Relaxed structures: R-3m RbErS2(10-14) on F-43m GaAs(110)

2 cells of RbErS2(10-14) on 3 of GaAs(110), with [1-210] along [1-10]; the film is strained by −0.1% and −4.8% in the plane and +1.4% along its normal. The learned potential PET-MAD placed the film on the substrate, for up to three pairs of terminations. DFT then relaxed up to 6 Å on each side of the interface, with the rest of the substrate held and the rest of the film rigid, and the same atoms of each slab alone.

The interface (36 As, 14 Er, 36 Ga, 14 Rb and 28 S atoms), relaxed in r2SCAN+rVV10:
128
Lattice="3.9949 0 0 0 16.9491 0 0 0 57.6" pbc="T T F"
As 3.987 1.229 6.878
As 3.987 6.878 6.878
As 3.987 12.528 6.878
Ga 1.99 2.421 7.548
Ga 1.99 8.071 7.548
Ga 1.99 13.72 7.548
Ga 3.994 0.015 9.032
Ga 3.994 5.665 9.032
Ga 3.994 11.314 9.032
As 1.995 4.246 9.132
As 1.995 9.896 9.132
As 1.995 15.546 9.132
As 3.994 1.387 11.098
Ga 1.997 2.811 11.129
As 3.994 7.037 11.098
Ga 1.997 8.46 11.129
As 3.994 12.687 11.098
Ga 1.997 14.11 11.129
Ga 0 0 13.111
As 1.998 4.237 13.111
Ga 0 5.65 13.111
As 1.998 9.887 13.111
Ga 0 11.299 13.111
As 1.998 15.537 13.111
As 0 1.412 15.108
Ga 1.998 2.825 15.108
As 0 7.062 15.108
Ga 1.998 8.475 15.108
As 0 12.712 15.108
Ga 1.998 14.124 15.108
Ga 0 0 17.106
As 1.998 4.237 17.106
Ga 0 5.65 17.106
As 1.998 9.887 17.106
Ga 0 11.299 17.106
As 1.998 15.537 17.106
As 0 1.412 19.103
Ga 1.998 2.825 19.103
As 0 7.062 19.103
Ga 1.998 8.475 19.103
As 0 12.712 19.103
Ga 1.998 14.124 19.103
Ga 0 0 21.101
As 1.998 4.237 21.101
Ga 0 5.65 21.101
As 1.998 9.887 21.101
Ga 0 11.299 21.101
As 1.998 15.537 21.101
As 0 1.412 23.098
Ga 1.998 2.825 23.098
As 0 7.062 23.098
Ga 1.998 8.475 23.098
As 0 12.712 23.098
Ga 1.998 14.124 23.098
As 1.999 9.875 25.041
Ga 0.002 11.229 24.98
Ga 0.002 5.612 25.122
As 1.999 15.63 25.058
Ga 0.002 0.1 25.219
As 2 4.16 25.183
As 0.002 12.732 26.859
Ga 2 14.083 26.898
As 0.002 7.141 27.048
Ga 1.999 8.515 27.052
Ga 2.002 2.846 27.329
As 0.005 1.339 27.445
Ga 3.993 11.039 28.511
Ga 0.005 5.836 29.091
As 1.995 9.856 29.1
As 2.003 14.965 29.106
As 2.002 4.425 29.227
Ga 0.005 16.301 29.192
Rb 2.005 1.704 31.128
S 0.007 7.131 31.103
S 0.008 16.252 31.687
Er 2.005 5.479 31.981
Er 2.007 14.36 32.032
Rb 2.021 9.827 32.251
S 0.01 12.559 32.297
S 0.007 3.774 32.515
S 2.006 6.13 34.608
S 2.007 14.598 34.715
Rb 0.009 0.203 34.835
Er 0.01 12.802 35.049
Er 0.009 4.286 35.1
Rb 0.009 8.502 35.218
S 2.006 2.546 35.441
S 2.007 10.982 35.365
S 0.01 4.539 37.806
S 0.01 13.014 37.806
Er 2.006 2.693 38.082
Rb 2.007 6.928 38.084
Er 2.006 11.167 38.082
Rb 2.007 15.403 38.084
S 0.008 0.843 38.363
S 0.008 9.318 38.363
S 2.007 2.828 40.809
S 2.007 11.303 40.809
Er 0.009 0.981 41.084
Rb 0.01 5.217 41.087
Er 0.009 9.456 41.084
Rb 0.01 13.691 41.087
S 2.005 7.606 41.366
S 2.005 16.081 41.366
S 0.01 1.117 43.811
S 0.01 9.591 43.811
Rb 2.007 3.506 44.089
Er 2.006 7.745 44.087
Rb 2.007 11.98 44.089
Er 2.006 16.219 44.087
S 0.008 5.895 44.368
S 0.008 14.37 44.368
S 2.006 7.858 46.858
S 2.006 16.333 46.858
Er 0.008 6.071 47.125
Er 0.008 14.545 47.125
Rb 0.009 1.756 47.198
Rb 0.009 10.231 47.198
S 2.004 4.204 47.297
S 2.004 12.678 47.297
Er 2.005 4.199 49.938
S 0.007 6.078 49.903
Er 2.005 12.673 49.938
S 0.007 14.553 49.903
S 0.008 2.514 50.452
S 0.008 10.989 50.452
Rb 2.008 0.014 50.635
Rb 2.008 8.488 50.635

The strained slab of R-3m RbErS2(10-14) alone (14 Er, 14 Rb and 28 S atoms), relaxed in r2SCAN+rVV10:
56
Lattice="3.9949 0 0 0 16.9491 0 0 0 33.6" pbc="T T F"
Rb 2.01 1.895 7.324
Rb 2.01 10.369 7.34
S 0.012 7.837 7.511
S 0.012 16.314 7.511
Er 2.009 6.174 8.034
Er 2.01 14.651 8.034
S 0.012 4.323 8.059
S 0.012 12.8 8.059
S 2.01 6.174 10.625
S 2.01 14.649 10.626
Rb 0.012 0.171 10.749
Rb 0.012 8.645 10.748
Er 0.012 4.329 10.802
Er 0.012 12.805 10.802
S 2.01 2.567 11.063
S 2.01 11.042 11.062
S 0.013 4.519 13.524
S 0.013 12.993 13.524
Er 2.009 2.672 13.799
Rb 2.01 6.907 13.802
Er 2.009 11.146 13.799
Rb 2.01 15.382 13.802
S 0.011 0.822 14.081
S 0.011 9.297 14.081
S 2.01 2.807 16.526
S 2.01 11.282 16.526
Er 0.012 0.961 16.802
Rb 0.012 5.196 16.805
Er 0.012 9.435 16.802
Rb 0.012 13.671 16.805
S 2.008 7.586 17.083
S 2.008 16.06 17.083
S 0.013 1.096 19.529
S 0.013 9.571 19.529
Rb 2.01 3.485 19.807
Er 2.009 7.724 19.804
Rb 2.01 11.96 19.807
Er 2.009 16.199 19.804
S 0.011 5.875 20.086
S 0.011 14.349 20.086
S 2.009 7.838 22.575
S 2.009 16.312 22.575
Er 0.011 6.05 22.842
Er 0.011 14.525 22.842
Rb 0.012 1.736 22.915
Rb 0.012 10.21 22.915
S 2.007 4.183 23.015
S 2.007 12.658 23.015
S 0.01 6.058 25.62
S 0.01 14.532 25.62
Er 2.008 4.178 25.655
Er 2.008 12.652 25.655
S 0.011 2.493 26.17
S 0.011 10.968 26.17
Rb 2.011 8.468 26.353
Rb 2.011 16.942 26.353
